Relaxed surfaces of SbMgAg (F-43m)

Miller indices refer to the conventional cell with roughly a = 6.5 Å. A slab's termination, or an adsorbate's site, needn't be the most stable one. Unless it was free, the lattice is the bulk crystal's, which may come from another functional.

A (100) slab (10 Ag, 10 Mg and 10 Sb atoms), relaxed in r2SCAN:
30
Lattice="6.5114 0 0 0 6.5114 0 0 0 30.6784" pbc="T T F"
Ag 1.628 4.884 7.95
Sb 6.369 0.137 8.734
Sb 3.398 3.118 8.734
Mg 3.488 0.23 8.965
Mg 6.279 3.026 8.965
Ag 1.628 1.628 10.482
Ag 4.884 4.884 10.494
Mg 3.242 3.266 12.019
Mg 0.014 6.501 12.019
Sb 0.01 3.261 12.124
Sb 3.246 6.506 12.124
Ag 4.884 1.628 13.704
Ag 1.628 4.884 13.734
Mg 3.267 0 15.339
Sb 6.503 0 15.339
Sb 3.264 3.256 15.339
Mg 6.5 3.256 15.339
Ag 1.628 1.628 16.944
Ag 4.884 4.884 16.974
Sb 3.246 0.005 18.554
Sb 0.01 3.251 18.554
Mg 0.014 0.01 18.659
Mg 3.242 3.246 18.659
Ag 4.884 1.628 20.184
Ag 1.628 4.884 20.197
Mg 6.279 3.486 21.713
Mg 3.488 6.282 21.713
Sb 3.398 3.393 21.945
Sb 6.369 6.374 21.945
Ag 1.628 1.628 22.729

A (100) slab (10 Ag, 10 Mg and 10 Sb atoms), relaxed in r2SCAN with the first 12 atoms held:
30
Lattice="4.6042 0 0 0 9.2085 0 0 0 29.0506" pbc="T T F"
Sb 0 0 12.084
Mg 2.302 2.302 12.084
Sb 0 4.604 12.084
Mg 2.302 6.906 12.084
Ag 0 2.302 13.711
Ag 0 6.906 13.711
Mg 0 0 15.339
Sb 2.302 2.302 15.339
Mg 0 4.604 15.339
Sb 2.302 6.906 15.339
Ag 2.302 0 16.967
Ag 2.302 4.604 16.967
Ag 4.604 2.302 7.393
Ag 4.604 6.907 7.393
Sb 2.301 2.302 8.71
Sb 2.301 6.906 8.71
Mg 0 0 8.936
Mg 0 4.604 8.932
Ag 2.302 0 10.471
Ag 2.302 4.604 10.469
Sb 0.001 4.604 18.498
Sb 4.602 0 18.569
Mg 2.303 2.374 18.757
Mg 2.303 6.835 18.757
Ag 0.005 2.263 20.24
Ag 0.005 6.946 20.24
Mg 3.09 0 21.476
Mg 4.457 4.604 21.691
Sb 2.281 2.583 21.914
Sb 2.281 6.626 21.914

A (110) slab (7 Ag, 7 Mg and 7 Sb atoms), relaxed in r2SCAN:
21
Lattice="4.6042 0 0 0 6.5114 0 0 0 28.2127" pbc="T T F"
Sb 0 6.406 7.045
Ag 2.302 1.424 7.242
Mg 0 3.037 7.498
Sb 2.302 3.319 9.446
Ag 0 4.997 9.534
Mg 2.302 6.51 9.472
Sb 0 0.079 11.822
Ag 2.302 1.695 11.772
Mg 0 3.338 11.815
Mg 2.302 0.088 14.106
Sb 2.302 3.326 14.106
Ag 0 4.964 14.106
Sb 0 0.079 16.391
Ag 2.302 1.695 16.44
Mg 0 3.338 16.397
Ag 0 4.997 18.679
Mg 2.302 6.51 18.74
Sb 2.302 3.319 18.767
Mg 0 3.037 20.715
Ag 2.302 1.424 20.971
Sb 0 6.406 21.168

A (331) slab (10 Ag, 10 Mg and 10 Sb atoms), relaxed in r2SCAN with the first 12 atoms held:
30
Lattice="4.6042 0 0 2.3021 10.0347 0 0 0 28.5912" pbc="T T F"
Mg 4.604 4.225 11.681
Ag 2.302 2.641 12.055
Sb 4.604 1.056 12.428
Mg 2.302 7.922 13.175
Ag 4.604 6.338 13.549
Sb 2.302 4.753 13.922
Mg 2.302 1.584 14.669
Ag 0 0 15.043
Sb 4.604 8.45 15.416
Mg 4.604 5.281 16.163
Ag 2.302 3.697 16.536
Sb 4.604 2.113 16.91
Ag 2.302 1.117 7.769
Sb 2.302 9.704 7.78
Mg 4.604 2.593 7.931
Mg 2.302 6.912 8.672
Ag 4.604 5.28 8.976
Sb 2.302 3.701 9.314
Mg 2.302 0.391 10.352
Ag 2.302 8.959 10.579
Sb 4.604 7.321 10.881
Ag 4.604 7.573 17.959
Mg 2.302 9.268 18.011
Sb 2.302 5.961 18.224
Mg 2.302 2.115 19.282
Sb 4.604 9.233 20.195
Ag 4.604 0.803 20.304
Mg 4.604 6.054 20.266
Ag 2.302 4.497 20.588
Sb 4.604 3.309 21.481

A (310) slab (20 Ag, 20 Mg and 20 Sb atoms), relaxed in r2SCAN:
60
Lattice="10.2954 0 0 0 13.0227 0 0 0 24.6954" pbc="T T F"
Sb 0.025 0.046 7.143
Ag 4.456 11.452 7.512
Mg 0.523 2.63 7.866
Sb 3.259 9.126 7.915
Sb 3.189 3.443 8.167
Mg 2.638 0.424 8.394
Ag 1.216 10.873 8.393
Ag 8.255 1.464 8.478
Mg 3.442 6.287 8.527
Ag 8.021 8.166 8.696
Sb 5.932 0.131 8.975
Mg 6.104 3.344 9.328
Sb 6.202 6.332 9.273
Mg 5.881 9.972 9.332
Ag 1.084 4.918 9.393
Mg 9.839 12.769 10.043
Sb 9.385 9.916 10.125
Sb 9.229 3.37 10.288
Ag 4.111 1.692 10.355
Ag 4.162 8.196 10.43
Mg 9.307 6.551 10.578
Mg 2.112 10.022 10.975
Ag 7.254 11.553 11.094
Mg 2.067 3.198 11.311
Sb 1.983 6.701 11.284
Sb 2.113 0.021 11.434
Ag 7.243 4.941 11.481
Mg 5.148 0.02 12.348
Ag 0 1.614 12.348
Sb 5.148 3.32 12.348
Mg 5.148 6.527 12.348
Ag 0 8.527 12.348
Sb 5.148 9.95 12.348
Ag 3.052 4.941 13.214
Sb 8.183 0.021 13.261
Mg 8.228 3.198 13.384
Sb 8.312 6.701 13.411
Ag 3.041 11.553 13.601
Mg 8.183 10.022 13.721
Mg 0.989 6.551 14.117
Ag 6.184 1.692 14.34
Ag 6.133 8.196 14.265
Sb 1.066 3.37 14.408
Sb 0.91 9.916 14.57
Mg 0.456 12.769 14.653
Ag 9.212 4.918 15.302
Mg 4.191 3.344 15.368
Sb 4.094 6.332 15.423
Mg 4.414 9.972 15.364
Sb 4.363 0.131 15.72
Ag 2.275 8.166 16
Ag 2.041 1.464 16.218
Mg 6.854 6.287 16.169
Mg 7.657 0.424 16.302
Ag 9.079 10.873 16.303
Sb 7.107 3.443 16.528
Mg 9.772 2.63 16.829
Sb 7.037 9.126 16.781
Ag 5.84 11.452 17.183
Sb 10.271 0.046 17.552
